Relaxed structures: R-3c Fe2O3(0001) on P-3c1 Mg4Nb2O9(0001)

1 cell of Fe2O3(0001) on 1 of Mg4Nb2O9(0001), with [1-210] along [11-20]; the film is strained by +2.9% and +2.9% in the plane and −1.7% along its normal. The learned potential PET-MAD placed the film on the substrate, for up to three pairs of terminations. DFT then relaxed up to 6 Å on each side of the interface, with the rest of the substrate held and the rest of the film rigid, and the same atoms of each slab alone.

The interface (20 Fe, 12 Mg, 6 Nb and 57 O atoms), relaxed in r2SCAN+rVV10:
95
Lattice="5.1378 0 0 -2.5689 4.4495 0 0 0 56" pbc="T T F"
Mg -0.002 2.964 7.391
O 1.679 0.129 7.739
O 4.184 1.386 7.736
O 1.841 2.925 7.74
Nb 2.567 4.447 8.554
Mg 2.568 1.481 9.125
O 0.744 1.305 10.052
O -1.814 3.15 10.055
O 1.064 4.442 10.053
Mg -0.001 2.966 10.918
Nb 0 0 11.562
O -0.747 1.55 12.373
O 1.6 3.028 12.373
O -0.853 4.321 12.373
Mg 2.569 1.483 13.322
Mg 0 2.966 13.778
O 3.422 0.128 14.727
O 0.969 1.422 14.727
O 3.316 2.9 14.727
Nb 0 0 15.526
Mg 2.569 1.483 16.218
O 1.491 0 17.035
O -0.746 1.291 17.035
O 1.823 3.158 17.035
Mg 0 2.966 17.852
Nb 0 0 18.543
O 0.747 1.55 19.343
O -1.6 3.028 19.343
O 0.853 4.321 19.343
Mg 2.569 1.483 20.292
Mg 0 2.966 20.748
O 1.716 0.128 21.696
O 4.169 1.422 21.696
O 1.822 2.9 21.696
Nb 0 0 22.494
Mg 2.571 1.484 23.18
O 3.651 0.006 23.998
O 0.75 1.291 23.997
O -1.824 3.16 23.998
Mg 0.004 2.969 24.821
Nb 0.006 0.004 25.503
O -0.728 1.567 26.285
O 1.587 3.037 26.285
O -0.842 4.308 26.285
Mg 2.577 1.488 27.196
Fe 0.01 2.972 27.836
O 3.367 0.096 28.577
O 0.978 1.504 28.577
O 3.391 2.868 28.577
Fe 0.01 0.006 29.372
Fe 2.58 1.49 30.001
O 1.586 0.016 30.801
O -0.784 1.365 30.801
O 1.802 3.088 30.801
Fe 0.012 2.973 31.581
Fe 0.012 0.007 32.238
O 0.768 1.624 33.024
O -1.533 2.993 33.024
O 0.802 4.302 33.026
Fe 2.581 1.491 33.809
Fe 0.012 2.973 34.473
O 1.792 0.161 35.258
O 4.128 1.47 35.258
O 1.824 2.839 35.258
Fe 0.013 0.006 36.063
Fe 2.581 1.49 36.707
O 3.605 0.027 37.513
O 0.802 1.336 37.514
O 3.337 3.107 37.513
Fe 0.012 2.974 38.297
Fe 0.012 0.007 38.961
O -0.777 1.644 39.747
O 1.559 2.953 39.746
O -0.745 4.322 39.746
Fe 2.582 1.49 40.552
Fe 0.012 2.973 41.195
O 3.337 0.14 42.001
O 1.036 1.51 42.001
O 3.371 2.819 42.003
Fe 0.012 0.007 42.786
Fe 2.581 1.49 43.45
O -0.745 1.355 44.235
O 1.792 3.127 44.235
O -1.01 4.436 44.235
Fe 0.013 2.972 45.04
Fe 0.012 0.006 45.6
O 0.807 1.6 46.444
O -1.576 2.974 46.447
O 0.805 4.348 46.445
Fe 2.582 1.49 47.428
Fe 0.013 2.974 47.799
O 1.806 0.066 48.624
O 4.204 1.53 48.623
O 1.736 2.875 48.624
Fe 0.014 0.007 48.69

The strained slab of R-3c Fe2O3(0001) alone (20 Fe and 30 O atoms), relaxed in r2SCAN+rVV10:
50
Lattice="5.1378 0 0 -2.5689 4.4495 0 0 0 33.6" pbc="T T F"
Fe 0.017 2.973 6.686
O 3.428 0.108 6.752
O 0.968 1.45 6.753
O 3.361 2.911 6.753
Fe 0.016 0.007 7.561
Fe 2.585 1.49 7.998
O -0.78 1.401 8.947
O 1.776 3.069 8.947
O -0.948 4.449 8.945
Fe 0.015 2.974 9.8
Fe 0.014 0.008 10.39
O 0.771 1.625 11.194
O -1.531 2.994 11.194
O 0.805 4.303 11.196
Fe 2.584 1.492 11.979
Fe 0.014 2.974 12.643
O 1.795 0.162 13.428
O 4.13 1.471 13.428
O 1.827 2.84 13.428
Fe 0.015 0.007 14.233
Fe 2.583 1.491 14.877
O 3.607 0.028 15.683
O 0.805 1.337 15.684
O 3.34 3.108 15.682
Fe 0.015 2.975 16.467
Fe 0.014 0.008 17.131
O -0.774 1.645 17.917
O 1.561 2.954 17.916
O -0.742 4.323 17.916
Fe 2.584 1.491 18.722
Fe 0.015 2.974 19.365
O 3.34 0.142 20.171
O 1.038 1.511 20.171
O 3.373 2.82 20.173
Fe 0.015 0.009 20.956
Fe 2.583 1.491 21.62
O -0.742 1.357 22.405
O 1.795 3.129 22.405
O -1.008 4.437 22.405
Fe 0.015 2.973 23.21
Fe 0.014 0.008 23.77
O 0.809 1.601 24.614
O -1.573 2.975 24.617
O 0.807 4.349 24.615
Fe 2.584 1.491 25.598
Fe 0.015 2.975 25.969
O 1.808 0.067 26.794
O 4.206 1.531 26.793
O 1.739 2.876 26.794
Fe 0.016 0.008 26.86
